Relaxed point defects in Ba2IrO6 (Fm-3m)

Each is one defect in a periodic cell, named by the atoms that it adds and removes. Nearby atoms may have rearranged, and its site needn't be the most stable one. Unless it was free, the lattice is the bulk crystal's, which may come from another functional.

One O vacancy (Ba12Ir6O35, net moment 7.7 μB), relaxed in r2SCAN:
53
Lattice="8.1761 -4.0881 4.0881 8.1761 4.0881 -4.0881 -4.0881 4.0881 8.1761" pbc="T T T"
O 8.168 1.896 -0.064
O 6.026 4.062 -0.078
O 6.266 0.048 0.028
Ir 8.147 0.033 0.023
O 10.036 0.02 0.016
O 14.547 0.039 0.013
O 4.029 2.277 -0.049
O 12.277 2.278 -0.011
O 0.767 0.04 1.637
O 4.197 4.104 1.85
O 8.162 0.108 1.888
Ba 6.071 -1.885 2.049
Ba 10.268 -1.812 2
Ba 6.252 5.939 2.02
Ba 6.154 2.075 2.076
Ba 10.239 2.102 2.057
Ba 2.111 2.285 2.112
O 4.01 0.067 2.207
O 12.333 0.124 2.191
O 8.298 4.08 2.285
Ir 8.167 -4.061 4.111
O 8.22 -2.181 4.086
O 2.196 0.042 4.141
Ir 4.038 0.068 4.075
O 5.919 0.066 4.063
O 10.45 0.11 4.077
Ir 12.331 0.059 4.054
O 4.074 1.931 4.091
O 8.244 2.212 4.122
O -0.039 2.252 4.055
O 6.376 4.047 4.148
O 4.116 6.323 4.136
O 12.358 1.921 4.152
O 1.841 4.104 4.162
Ir 8.255 4.066 4.167
O 10.118 4.123 4.228
O 4.083 0.054 5.959
O -0.081 4.058 6.002
O 8.247 4.052 6.037
Ba 6.086 -1.87 6.129
Ba 6.119 2.057 6.137
Ba 10.206 1.977 6.154
Ba 2.049 2.058 6.175
Ba 2 6.043 6.177
Ba 6.198 5.957 6.216
O 8.194 0.08 6.341
O 4.064 4.041 6.335
O 6.284 0.09 8.144
Ir 8.132 0.035 8.226
O -0.021 1.856 8.237
O 8.211 1.904 8.264
O 4.047 2.258 8.289
O 4.873 0 10.681
